Relaxed structures from a DFT study of an O vacancy holding one H in amorphous In-Si oxide (In:Si = 5:1)

They can include metastable forms and reference structures, such as a clean host or a free molecule. Learned potentials proposed many of the starting structures, and made any amorphous part.

A periodic cell (HIn50O94Si10, charge +1), relaxed in r2SCAN:
155
Lattice="12.6234 0 0 0 12.6234 0 0 0 12.6234" pbc="T T T"
O 11.924 8.124 0.103
Si 11.345 4.943 0.184
O 10.253 6.108 0.171
O 8.236 7.796 0.283
O 3.757 10.604 0.919
Si 5.358 10.851 0.905
O 5.395 3.782 0.969
O 2.698 4.918 0.961
O 3.613 1.407 1.12
In 3.227 6.944 1.111
O 6.333 9.616 1.342
O 10.784 10.178 1.325
In 8.554 9.652 1.374
O 11.035 1.085 1.533
O 11.651 4.326 1.627
O 5.967 6.333 1.58
O 0.943 10.261 1.609
In 12.237 11.945 1.645
O 7.77 0.876 1.79
In 8.971 6.439 1.786
O 7.867 4.531 1.934
Si 6.256 4.795 1.934
O 5.485 12.031 2.046
In 12.314 8.61 2.126
In 3.679 3.182 2.193
In 0.782 5.003 2.482
In 3.488 12.481 2.533
O 1.371 7.039 2.58
O 1.438 0.179 2.849
O 10.935 7.064 2.809
O 3.985 7.813 2.809
In 7.397 2.484 2.986
O 8.218 8.011 3.01
In 6.019 8.176 2.985
O 1.857 3.399 3.074
O 8.715 10.897 3.06
In 10.684 1.497 3.446
O 5.766 4.054 3.361
In 7.031 11.948 3.403
O 11.715 12.126 3.661
O 3.734 1.541 3.948
O 9.232 3.003 3.917
O 3.228 10.84 3.854
O 5.886 10.132 4.034
O 12.272 9.53 4.051
O 9.492 5.605 4.314
Si 11.031 6.334 4.255
In 1.073 11.196 4.298
In 1.565 1.818 4.392
O 12.203 5.229 4.355
In 2.761 7.388 4.379
In 10.293 10.822 4.422
O 6.769 1.107 4.544
O 6.427 6.822 4.617
O 12.056 2.246 4.837
Si 4.472 10.369 4.816
O 9.712 0.417 5.002
Si 9.152 4.149 5.069
O 3.585 5.537 5.075
In 8.284 7.572 5.154
In 5.802 5.067 5.418
O 11.005 7.345 5.52
O 4.111 8.915 5.48
O 9.084 9.504 5.625
O 1.053 0.235 5.743
In 4.86 1.371 5.723
O 7.675 4.09 5.73
O 1.77 3.527 5.822
O 4.674 11.647 5.832
In 12.613 8.805 5.995
O 4.524 3.487 6.126
Si 3.112 4.363 6.13
O 1.665 7.519 6.087
In 12.293 3.969 6.17
O 1.637 10.187 6.166
O 11.416 11.073 6.231
In 11.613 0.64 6.28
In 8.212 0.711 6.346
O 10.111 4.032 6.366
O 7.384 11.405 6.463
O 6.869 8.86 6.769
Si 8.037 9.97 6.793
O 8.65 6.733 7.044
O 3.399 1.003 7.214
O 6.431 1.112 7.315
In 3.128 8.777 7.297
In 2.118 11.918 7.324
O 12.311 5.616 7.481
O 12.296 2.321 7.601
O 2.942 4.962 7.648
O 9.945 0.371 7.698
O 6.347 5.499 7.678
In 10.634 6.832 7.759
In 5.541 11.621 7.764
In 8.375 4.686 7.914
O 11.6 8.724 7.891
O 8.802 10.044 8.231
In 10.759 10.798 8.158
In 6.668 7.555 8.321
O 3.578 10.68 8.294
O 4.564 7.451 8.623
O 0.478 11.136 8.557
In 1.232 5.815 8.763
In 4.634 5.194 8.888
O 2.019 7.981 8.88
In 3.5 1.825 9.111
Si 0.251 2.342 9.118
O 8.431 2.931 9.143
O 1.464 1.203 9.286
O 5.134 3.151 9.261
O 9.663 5.766 9.295
O 6.082 10.32 9.348
In 6.68 1.608 9.388
In 0.4 9.102 9.385
O 4.931 0.318 9.513
O 0.801 3.776 9.615
In 9.783 0.808 9.731
O 11.765 1.616 10.101
O 7.881 12.562 10.068
O 10.84 11.561 10.151
O 2.643 5.677 10.294
O 12.556 7.189 10.277
O 7.288 7.898 10.27
In 7.953 10.126 10.29
In 0.38 12.163 10.361
In 3.5 7.619 10.487
O 9.85 8.889 10.509
In 4.439 11.151 10.481
O 5.234 5.464 10.883
H 3.382 9.582 10.86
In 9.217 6.952 11.014
O 3.293 2.648 11.15
In 8.699 3.505 11.243
O 0.323 10.121 11.192
O 2.537 11.953 11.27
O 6.863 2.226 11.489
In 5.213 3.49 11.513
In 1.869 4.248 11.603
O 7.9 5.329 11.627
O 9.486 1.538 11.713
O 10.806 3.845 11.755
Si 0.296 7.241 11.851
In 10.845 10.056 11.855
In 6.4 6.866 12.022
O 5.848 11.504 12.111
O 1.83 7.797 12.174
O 8.643 10.889 12.212
In 7.749 0.308 12.316
In 2.195 1.154 12.317
O 0.187 5.64 12.315
O 4.523 7.763 12.281
O 0.186 0.117 12.366
In 11.542 1.938 12.358
O 0.859 2.734 12.536
In 2.037 10.136 12.481

A periodic cell (HIn50O94Si10, charge +1), relaxed in HSE06:
155
Lattice="12.6234 0 0 0 12.6234 0 0 0 12.6234" pbc="T T T"
O 11.945 8.132 0.114
Si 11.349 4.963 0.179
O 10.257 6.127 0.17
O 8.224 7.8 0.285
O 2.689 4.92 0.943
O 3.747 10.527 0.898
Si 5.327 10.836 0.906
O 5.377 3.776 0.988
O 3.55 1.397 1.137
In 3.219 6.943 1.103
O 10.763 10.187 1.293
O 6.333 9.631 1.354
In 8.544 9.662 1.356
O 11.053 1.117 1.552
O 11.678 4.357 1.616
O 5.998 6.311 1.58
O 0.908 10.276 1.589
In 12.217 11.955 1.643
O 7.712 0.872 1.768
In 8.958 6.444 1.77
O 7.891 4.516 1.886
Si 6.283 4.775 1.932
O 5.426 12.014 2.05
In 3.623 3.201 2.123
In 12.305 8.625 2.132
In 0.778 5.017 2.505
O 1.387 7.034 2.588
In 3.469 12.507 2.58
O 10.94 7.071 2.811
O 4.006 7.772 2.8
O 1.424 0.179 2.885
In 7.406 2.464 2.996
O 8.213 7.996 3.012
In 6.026 8.17 2.98
O 1.859 3.416 3.087
O 8.698 10.891 3.059
O 5.848 4.041 3.371
In 7.008 11.942 3.358
In 10.702 1.506 3.466
O 11.688 12.12 3.646
O 9.229 3.003 3.922
O 3.216 10.853 3.872
O 3.719 1.539 3.978
O 5.874 10.132 4.025
O 12.277 9.544 4.053
O 9.504 5.603 4.312
Si 11.033 6.334 4.251
In 1.046 11.214 4.318
In 1.571 1.829 4.41
O 12.202 5.227 4.356
In 2.793 7.374 4.372
In 10.266 10.85 4.437
O 6.77 1.074 4.534
O 6.419 6.83 4.631
Si 4.47 10.377 4.816
O 12.067 2.247 4.852
O 9.712 0.435 5.01
Si 9.166 4.154 5.073
O 3.61 5.535 5.087
In 8.272 7.573 5.154
In 5.823 5.057 5.405
O 11.036 7.343 5.511
O 4.11 8.926 5.481
O 9.076 9.506 5.628
In 4.857 1.361 5.734
O 7.698 4.108 5.749
O 1.042 0.242 5.757
O 1.783 3.542 5.826
O 4.691 11.644 5.837
In 0.01 8.781 5.971
O 4.541 3.486 6.121
Si 3.132 4.364 6.136
O 1.691 7.532 6.06
In 12.305 3.977 6.179
O 1.617 10.19 6.167
O 11.394 11.115 6.232
In 8.204 0.677 6.346
In 11.607 0.661 6.302
O 10.135 4.029 6.355
O 7.385 11.384 6.515
O 6.895 8.835 6.8
Si 8.05 9.953 6.819
O 8.691 6.716 7.007
O 3.395 0.987 7.226
O 6.434 1.103 7.308
In 3.126 8.782 7.285
In 2.121 11.907 7.315
O 12.332 5.626 7.484
O 12.312 2.327 7.611
O 9.935 0.394 7.705
O 2.963 4.957 7.654
O 6.363 5.509 7.695
In 10.653 6.842 7.74
In 5.539 11.613 7.774
In 8.389 4.713 7.914
O 11.625 8.734 7.872
In 10.772 10.798 8.148
O 8.83 10.032 8.245
In 6.642 7.548 8.34
O 3.583 10.671 8.274
O 4.559 7.434 8.638
O 0.495 11.147 8.565
In 1.249 5.813 8.762
In 4.652 5.175 8.89
O 2.026 7.982 8.861
In 3.5 1.798 9.121
Si 0.248 2.348 9.132
O 8.402 2.977 9.147
O 1.463 1.221 9.324
O 5.111 3.128 9.257
O 9.674 5.807 9.276
In 6.68 1.624 9.372
In 0.423 9.112 9.366
O 6.093 10.334 9.365
O 4.934 0.305 9.511
O 0.791 3.786 9.62
In 9.785 0.788 9.741
O 11.755 1.619 10.1
O 10.847 11.55 10.134
O 7.875 12.599 10.066
O 2.635 5.682 10.301
O 12.575 7.223 10.275
O 7.281 7.885 10.27
In 7.953 10.096 10.297
In 0.371 12.163 10.363
In 3.494 7.618 10.48
O 9.829 8.885 10.538
In 4.446 11.149 10.492
H 3.392 9.577 10.835
O 5.258 5.417 10.872
In 9.215 6.949 11.011
O 3.293 2.646 11.163
In 8.692 3.501 11.238
O 0.322 10.119 11.174
O 2.531 11.947 11.278
O 6.858 2.233 11.48
In 5.206 3.469 11.52
In 1.857 4.247 11.592
O 7.92 5.333 11.613
O 9.483 1.542 11.707
O 10.79 3.85 11.78
Si 0.306 7.256 11.847
In 10.858 10.041 11.844
In 6.403 6.832 12.015
O 5.816 11.51 12.125
O 1.837 7.81 12.178
O 8.611 10.896 12.196
In 7.736 0.312 12.296
In 2.179 1.149 12.298
O 0.182 5.651 12.284
O 4.523 7.699 12.264
O 0.166 0.118 12.362
In 11.533 1.948 12.364
O 0.854 2.726 12.506
In 2.014 10.146 12.482

A periodic cell (HIn50O94Si10, charge +1), relaxed in r2SCAN:
155
Lattice="12.6234 0 0 0 12.6234 0 0 0 12.6234" pbc="T T T"
Si 11.342 4.924 0.128
O 10.258 6.095 0.089
O 11.916 8.105 0.121
O 8.235 7.774 0.242
H 4.849 8.612 0.157
O 2.752 4.827 0.909
O 5.451 3.678 1.041
O 3.799 10.717 0.968
Si 5.418 10.951 0.997
O 3.635 1.35 1.129
In 3.11 6.839 1.149
O 6.25 9.564 1.277
O 10.763 10.162 1.348
In 8.501 9.644 1.384
O 11.108 1.107 1.54
O 11.576 4.285 1.579
O 5.937 6.264 1.551
O 0.95 10.245 1.603
O 7.938 0.942 1.721
In 9.007 6.428 1.739
In 12.249 11.941 1.654
O 7.926 4.566 1.83
Si 6.319 4.75 1.949
In 12.284 8.611 2.121
In 3.668 3.145 2.163
O 5.6 12.018 2.234
In 0.695 4.922 2.474
O 1.333 6.94 2.574
In 3.519 12.446 2.574
O 10.915 7.022 2.796
O 3.937 7.75 2.78
O 1.46 0.156 2.868
In 5.992 8.04 2.938
In 7.351 2.374 2.973
O 8.185 7.975 2.968
O 1.864 3.395 3.072
O 8.663 10.883 3.075
In 10.631 1.523 3.416
O 5.906 4.039 3.41
O 11.715 12.117 3.662
In 6.971 11.72 3.82
O 9.156 3 3.939
O 3.205 10.785 3.877
O 3.734 1.533 3.954
O 12.253 9.509 4.038
O 5.82 9.912 4.003
Si 11.002 6.285 4.241
O 12.163 5.168 4.325
O 9.451 5.588 4.328
In 1.055 11.184 4.311
In 1.555 1.804 4.374
In 2.727 7.299 4.374
In 10.281 10.807 4.39
O 6.76 1.095 4.595
O 6.404 6.772 4.623
O 12.063 2.244 4.792
Si 4.439 10.243 4.808
O 9.739 0.463 5
Si 9.13 4.13 5.104
O 3.596 5.484 5.097
In 8.263 7.521 5.123
In 5.807 5.032 5.476
O 11.018 7.284 5.507
O 4.046 8.812 5.482
O 9.159 9.382 5.603
In 4.888 1.354 5.705
O 1.064 0.243 5.763
O 7.683 4.08 5.847
O 4.812 11.53 5.76
O 1.79 3.478 5.851
O 1.597 7.486 6.048
In 12.562 8.792 5.987
O 7.563 11.394 6.005
In 11.605 0.643 6.235
O 4.532 3.435 6.163
In 12.301 3.948 6.165
Si 3.125 4.324 6.169
O 1.583 10.181 6.173
O 11.394 11.073 6.203
In 8.251 0.729 6.375
O 10.142 4.031 6.353
O 6.847 8.931 6.714
Si 8.057 9.994 6.655
O 8.598 6.736 7.042
O 3.583 0.794 7.268
In 3.017 8.773 7.258
O 6.455 0.958 7.371
In 2.022 11.913 7.38
O 12.334 5.587 7.484
O 12.293 2.307 7.583
O 9.963 0.387 7.695
O 2.961 4.946 7.674
O 6.277 5.537 7.746
In 10.62 6.772 7.679
In 5.335 11.671 7.809
O 11.521 8.706 7.863
In 8.299 4.71 7.969
O 8.723 10.225 8.126
In 10.735 10.816 8.136
In 6.602 7.638 8.282
O 3.481 10.639 8.294
O 0.395 11.114 8.567
O 4.509 7.496 8.654
In 1.254 5.831 8.761
O 1.89 8.005 8.817
In 4.579 5.264 9.027
In 3.541 1.789 9.13
Si 0.304 2.308 9.074
O 8.423 2.895 9.126
O 1.512 1.147 9.155
O 5.141 3.154 9.287
O 9.697 5.744 9.252
O 6.064 10.336 9.303
In 6.678 1.559 9.424
In 0.253 9.071 9.414
O 4.915 0.275 9.65
O 0.889 3.732 9.581
In 9.809 0.817 9.723
O 11.847 1.573 10.086
O 7.914 12.538 10.101
O 7.278 7.907 10.236
In 7.957 10.185 10.231
O 10.81 11.56 10.151
O 2.67 5.809 10.309
O 12.543 7.157 10.321
In 3.409 8.012 10.428
O 9.865 8.92 10.431
In 0.359 12.142 10.373
In 4.425 11.032 10.572
In 9.252 6.974 10.93
O 5.185 5.41 11.044
O 3.301 2.619 11.161
In 8.735 3.473 11.221
O 0.279 10.107 11.216
O 2.504 11.938 11.258
O 6.907 2.216 11.494
In 1.914 4.256 11.549
O 7.945 5.315 11.456
In 5.227 3.414 11.566
O 9.543 1.53 11.694
O 10.853 3.836 11.67
Si 0.3 7.217 11.889
In 10.797 10.066 11.867
In 6.485 6.761 11.979
O 1.839 7.76 12.24
O 8.648 10.842 12.209
O 5.893 11.613 12.208
In 7.792 0.307 12.345
In 2.2 1.137 12.335
O 0.213 5.614 12.348
O 0.198 0.113 12.377
In 11.579 1.944 12.352
O 4.583 7.767 12.371
O 0.891 2.751 12.523
In 2.052 10.155 12.483

A periodic cell (HIn50O94Si10, charge +1), relaxed in HSE06:
155
Lattice="12.6234 0 0 0 12.6234 0 0 0 12.6234" pbc="T T T"
Si 11.348 4.948 0.117
O 10.269 6.122 0.077
O 11.939 8.109 0.132
O 8.22 7.782 0.242
H 4.86 8.582 0.15
O 2.773 4.824 0.859
O 3.775 10.716 0.984
Si 5.391 10.948 1.018
O 3.574 1.328 1.143
O 5.444 3.666 1.063
In 3.102 6.829 1.145
O 6.236 9.569 1.287
O 10.735 10.165 1.319
In 8.478 9.658 1.372
O 11.13 1.143 1.56
O 11.596 4.317 1.566
O 5.951 6.241 1.558
O 0.913 10.259 1.574
O 7.895 0.955 1.684
In 9.003 6.441 1.716
In 12.242 11.961 1.657
O 7.957 4.58 1.762
Si 6.358 4.731 1.944
In 3.608 3.156 2.068
In 12.247 8.645 2.119
O 5.572 12.004 2.261
In 0.677 4.926 2.511
O 1.363 6.906 2.587
In 3.499 12.443 2.602
O 10.917 7.028 2.8
O 3.95 7.715 2.772
O 1.445 0.145 2.902
In 5.996 8.017 2.936
In 7.357 2.333 2.995
O 8.176 7.961 2.965
O 1.865 3.401 3.062
O 8.643 10.871 3.085
In 10.654 1.542 3.436
O 6.022 4.027 3.418
O 11.684 12.11 3.648
In 6.944 11.681 3.838
O 9.155 3.005 3.932
O 3.192 10.794 3.912
O 3.715 1.506 3.983
O 12.253 9.523 4.038
O 5.798 9.887 4
Si 10.998 6.283 4.238
O 12.153 5.163 4.33
O 9.457 5.587 4.33
In 1.024 11.202 4.337
In 1.57 1.808 4.383
In 2.754 7.276 4.368
In 10.252 10.835 4.409
O 6.755 1.059 4.603
O 6.402 6.772 4.638
O 12.087 2.245 4.801
Si 4.433 10.237 4.818
O 9.744 0.501 5.015
Si 9.144 4.129 5.106
O 3.624 5.478 5.101
In 8.258 7.51 5.12
In 5.835 5.015 5.465
O 11.043 7.277 5.502
O 4.038 8.811 5.492
O 9.171 9.359 5.605
In 4.885 1.337 5.709
O 1.052 0.25 5.78
O 1.805 3.493 5.842
O 4.846 11.509 5.769
O 7.708 4.086 5.867
O 1.612 7.496 6.018
In 12.57 8.765 5.963
O 7.604 11.367 5.989
O 4.55 3.427 6.148
In 12.315 3.954 6.174
Si 3.148 4.32 6.167
O 1.546 10.183 6.18
O 11.366 11.118 6.204
In 11.596 0.668 6.253
O 10.171 4.016 6.333
In 8.251 0.695 6.387
O 6.875 8.915 6.742
Si 8.08 9.975 6.663
O 8.637 6.712 7.009
In 2.993 8.785 7.242
O 3.592 0.772 7.279
O 6.462 0.929 7.378
In 2.012 11.909 7.378
O 12.354 5.595 7.488
O 12.307 2.312 7.587
O 9.953 0.409 7.709
O 2.981 4.939 7.67
In 10.637 6.777 7.668
O 6.29 5.549 7.76
In 5.303 11.676 7.831
O 11.545 8.714 7.851
In 8.305 4.735 7.973
O 8.742 10.231 8.128
In 10.747 10.817 8.13
In 6.578 7.635 8.296
O 3.465 10.633 8.267
O 0.397 11.127 8.577
O 4.509 7.484 8.676
In 1.275 5.831 8.756
O 1.901 8.006 8.805
In 4.587 5.258 9.03
In 3.542 1.772 9.141
Si 0.306 2.309 9.082
O 8.395 2.937 9.129
O 1.518 1.16 9.172
O 9.703 5.78 9.237
O 5.119 3.14 9.282
O 6.062 10.364 9.321
In 6.677 1.574 9.414
In 0.278 9.081 9.4
O 0.884 3.735 9.578
O 4.91 0.273 9.663
In 9.808 0.8 9.737
O 11.846 1.568 10.08
O 10.808 11.551 10.139
O 7.907 12.564 10.108
O 7.269 7.905 10.231
In 7.952 10.177 10.229
O 2.672 5.803 10.303
O 12.564 7.191 10.322
In 3.42 8.042 10.421
O 9.839 8.925 10.448
In 0.344 12.142 10.381
In 4.434 11.04 10.606
In 9.245 6.979 10.921
O 5.212 5.384 11.031
O 3.308 2.618 11.176
In 8.727 3.478 11.215
O 0.271 10.106 11.202
O 2.487 11.94 11.265
O 7.964 5.327 11.442
O 6.901 2.23 11.48
In 1.907 4.253 11.53
In 5.225 3.41 11.572
O 9.541 1.542 11.683
O 10.837 3.843 11.69
Si 0.315 7.23 11.887
In 10.793 10.06 11.856
In 6.49 6.743 11.976
O 1.852 7.765 12.248
O 8.619 10.848 12.197
O 5.86 11.619 12.233
In 7.777 0.316 12.33
In 2.183 1.133 12.313
O 0.215 5.622 12.317
O 0.172 0.119 12.375
In 11.569 1.958 12.359
O 4.592 7.741 12.368
O 0.888 2.742 12.488
In 2.039 10.163 12.48

A periodic cell (HIn50O94Si10, charge +1), relaxed in r2SCAN:
155
Lattice="12.6234 0 0 0 12.6234 0 0 0 12.6234" pbc="T T T"
Si 11.335 4.959 0.125
O 10.261 6.14 0.075
O 11.939 8.127 0.088
O 8.223 7.847 0.225
O 2.763 4.905 0.913
O 5.464 3.751 0.965
In 3.302 6.916 1.027
O 3.876 10.876 0.998
Si 5.498 11.03 1.142
O 3.667 1.427 1.192
O 10.8 10.174 1.345
O 6.354 9.679 1.411
In 8.548 9.699 1.386
O 11.12 1.104 1.511
O 5.856 6.322 1.522
O 11.578 4.331 1.577
O 0.997 10.254 1.588
In 12.266 11.946 1.633
O 8.043 1.058 1.736
In 8.995 6.486 1.704
O 7.896 4.667 1.895
Si 6.291 4.814 1.906
In 12.329 8.611 2.096
In 3.702 3.249 2.17
In 0.729 4.975 2.414
O 5.647 12.109 2.372
O 1.329 6.998 2.529
In 3.547 12.511 2.626
O 3.934 7.833 2.745
O 1.465 0.175 2.826
O 10.914 7.058 2.777
In 5.989 8.104 2.932
In 7.283 2.386 3.004
O 8.193 8.01 2.963
O 1.875 3.439 3.052
O 8.695 10.933 3.089
O 5.797 4.054 3.342
In 10.556 1.502 3.365
O 11.716 12.129 3.648
O 9.132 3.01 3.897
O 3.231 10.832 3.912
In 7.008 11.709 3.916
O 3.695 1.533 4.046
O 12.253 9.521 4.019
O 5.824 9.938 4.086
Si 11.009 6.312 4.215
In 1.51 1.832 4.318
O 12.179 5.206 4.304
O 9.463 5.604 4.307
In 2.679 7.299 4.271
In 1.068 11.186 4.264
In 10.306 10.796 4.385
O 6.737 1.119 4.647
O 6.408 6.801 4.602
O 12.015 2.258 4.746
Si 4.423 10.234 4.867
O 9.709 0.465 4.991
O 3.565 5.488 5.024
Si 9.11 4.144 5.051
In 8.289 7.526 5.081
In 5.773 5.054 5.421
O 4.015 8.76 5.435
O 10.991 7.312 5.49
O 9.112 9.406 5.611
O 1.041 0.258 5.71
In 4.853 1.358 5.777
O 1.751 3.488 5.823
O 7.649 4.1 5.762
O 4.742 11.451 5.918
O 1.558 7.444 5.982
In 12.557 8.806 5.968
In 12.264 3.959 6.121
Si 3.081 4.348 6.115
O 1.598 10.16 6.135
O 7.539 11.427 6.066
In 11.581 0.66 6.188
O 4.492 3.463 6.16
O 11.401 11.077 6.203
O 10.089 4.027 6.332
In 8.244 0.768 6.394
Si 8.033 10.01 6.687
O 6.787 9.003 6.797
O 8.576 6.77 7.025
In 3.011 8.537 7.189
In 1.98 11.91 7.297
O 3.583 0.709 7.357
O 6.438 0.972 7.4
O 12.281 5.587 7.466
O 12.27 2.321 7.553
O 2.911 5.018 7.601
O 9.961 0.406 7.68
O 6.288 5.5 7.67
In 10.599 6.811 7.687
In 8.325 4.697 7.897
O 11.546 8.718 7.861
In 5.382 11.674 7.909
O 8.73 10.242 8.144
In 10.75 10.823 8.135
In 6.637 7.57 8.244
O 3.44 10.501 8.209
O 4.514 7.457 8.568
O 0.462 11.106 8.569
In 1.186 5.78 8.768
In 4.581 5.188 8.899
O 1.936 7.991 8.866
Si 0.272 2.314 9.048
O 1.475 1.149 9.135
O 8.42 2.932 9.101
H 3.231 10.295 9.139
In 3.502 1.743 9.211
O 9.649 5.762 9.239
O 5.096 3.126 9.252
In 6.694 1.598 9.437
In 0.285 9.071 9.421
O 6.021 10.399 9.461
O 0.864 3.724 9.574
O 4.942 0.3 9.713
In 9.816 0.825 9.713
O 11.824 1.6 10.074
O 10.849 11.576 10.125
O 7.923 12.568 10.103
O 7.3 7.944 10.183
In 7.994 10.181 10.241
O 2.647 5.698 10.261
O 12.531 7.142 10.289
In 3.461 7.711 10.444
O 9.893 8.927 10.424
In 0.397 12.159 10.374
O 5.213 5.469 10.887
In 9.221 6.997 10.935
In 4.617 11.209 10.912
O 3.305 2.627 11.203
In 8.726 3.553 11.191
O 0.329 10.131 11.21
O 2.557 12.007 11.295
O 6.918 2.284 11.477
In 5.236 3.497 11.514
O 7.903 5.378 11.535
In 1.905 4.247 11.58
O 9.547 1.591 11.666
O 10.844 3.874 11.664
In 6.407 6.908 11.943
Si 0.309 7.225 11.856
In 10.841 10.072 11.857
O 1.852 7.76 12.152
O 4.543 7.869 12.205
O 8.714 10.884 12.196
In 11.575 1.973 12.337
O 0.213 5.629 12.335
O 0.204 0.144 12.362
In 7.881 0.381 12.374
In 2.199 1.163 12.433
O 6.034 11.758 12.395
In 2.147 10.149 12.486
O 0.88 2.776 12.573

A periodic cell (HIn50O94Si10, charge +1), relaxed in HSE06:
155
Lattice="12.6234 0 0 0 12.6234 0 0 0 12.6234" pbc="T T T"
Si 11.336 4.981 0.117
O 10.267 6.163 0.066
O 11.956 8.13 0.097
O 8.209 7.855 0.223
O 2.749 4.922 0.857
O 5.449 3.763 0.974
In 3.279 6.926 1.019
O 3.848 10.881 1.038
O 3.598 1.42 1.219
Si 5.468 11.034 1.154
O 10.779 10.181 1.316
O 6.339 9.692 1.422
In 8.527 9.716 1.373
O 11.127 1.14 1.544
O 5.887 6.303 1.536
O 0.968 10.268 1.534
O 11.603 4.369 1.568
In 12.249 11.955 1.636
O 7.975 1.061 1.69
In 8.992 6.506 1.687
O 7.936 4.678 1.815
Si 6.337 4.798 1.905
In 3.63 3.296 2.023
In 12.323 8.636 2.092
O 5.624 12.106 2.388
In 0.713 4.987 2.458
O 1.345 6.986 2.545
O 3.946 7.795 2.737
In 3.53 12.505 2.657
O 10.918 7.071 2.783
O 1.451 0.169 2.86
In 5.993 8.088 2.921
In 7.295 2.342 3.027
O 8.184 8.004 2.962
O 1.901 3.464 3.06
O 8.683 10.921 3.1
O 5.918 4.036 3.347
In 10.601 1.534 3.401
O 11.695 12.123 3.637
O 9.134 3.021 3.894
O 3.215 10.834 3.949
In 6.985 11.674 3.918
O 12.265 9.535 4.017
O 3.669 1.457 4.12
O 5.803 9.919 4.079
Si 11.007 6.317 4.214
In 1.541 1.839 4.337
O 12.168 5.204 4.306
O 9.469 5.613 4.313
In 2.711 7.283 4.271
In 1.042 11.211 4.294
In 10.291 10.82 4.4
O 6.401 6.796 4.606
O 6.743 1.081 4.66
O 12.054 2.267 4.761
Si 4.418 10.229 4.877
O 9.73 0.511 5.009
O 3.597 5.486 5.035
Si 9.126 4.15 5.056
In 8.268 7.524 5.082
In 5.802 5.032 5.402
O 4.013 8.757 5.446
O 11.03 7.307 5.49
O 9.142 9.382 5.608
O 1.028 0.268 5.737
In 4.856 1.334 5.802
O 1.767 3.507 5.821
O 7.678 4.11 5.788
In 12.579 8.781 5.945
O 4.779 11.426 5.932
O 1.587 7.45 5.967
O 7.583 11.395 6.04
O 4.512 3.454 6.148
In 12.281 3.973 6.132
Si 3.108 4.346 6.117
O 1.573 10.162 6.14
In 11.578 0.69 6.218
O 11.38 11.125 6.206
O 10.121 4.026 6.316
In 8.245 0.729 6.398
Si 8.066 9.988 6.684
O 6.838 8.963 6.788
O 8.611 6.751 6.998
In 3.022 8.522 7.191
In 1.976 11.896 7.293
O 3.592 0.665 7.39
O 6.444 0.939 7.406
O 12.305 5.603 7.466
O 12.276 2.337 7.563
O 2.934 5.01 7.603
O 9.947 0.431 7.696
O 6.299 5.513 7.68
In 10.617 6.823 7.671
O 11.574 8.731 7.846
In 8.335 4.725 7.903
In 5.356 11.677 7.933
O 8.753 10.24 8.139
In 10.763 10.826 8.125
O 3.432 10.479 8.199
In 6.619 7.572 8.254
O 4.511 7.454 8.58
O 0.471 11.127 8.58
In 1.203 5.788 8.764
In 4.596 5.17 8.894
O 1.945 7.995 8.861
Si 0.263 2.327 9.062
O 8.381 2.977 9.108
H 3.225 10.275 9.125
O 1.472 1.182 9.158
O 5.065 3.092 9.246
O 9.667 5.801 9.221
In 3.5 1.696 9.252
In 6.687 1.604 9.428
In 0.309 9.089 9.404
O 6.047 10.401 9.44
O 0.836 3.746 9.582
O 4.942 0.27 9.741
In 9.815 0.804 9.73
O 11.813 1.604 10.074
O 10.848 11.567 10.108
O 7.914 12.592 10.105
O 7.292 7.933 10.176
In 7.995 10.166 10.235
O 2.649 5.702 10.255
O 12.545 7.18 10.281
In 3.46 7.716 10.445
O 9.868 8.93 10.442
In 0.386 12.169 10.383
O 5.245 5.43 10.86
In 9.217 6.998 10.924
In 4.606 11.144 10.908
O 3.301 2.638 11.227
In 8.71 3.547 11.193
O 0.316 10.133 11.192
O 2.509 12.055 11.293
O 6.902 2.291 11.464
In 5.228 3.487 11.511
O 7.922 5.386 11.508
In 1.877 4.247 11.55
O 9.533 1.591 11.66
O 10.815 3.874 11.697
Si 0.315 7.239 11.846
In 10.841 10.064 11.847
In 6.415 6.873 11.938
O 1.857 7.762 12.149
O 4.548 7.792 12.195
O 8.687 10.887 12.18
O 0.203 5.636 12.29
O 0.15 0.151 12.366
In 7.844 0.378 12.352
In 2.166 1.166 12.428
In 11.549 1.981 12.353
O 5.991 11.748 12.399
O 0.865 2.774 12.547
In 2.149 10.186 12.457
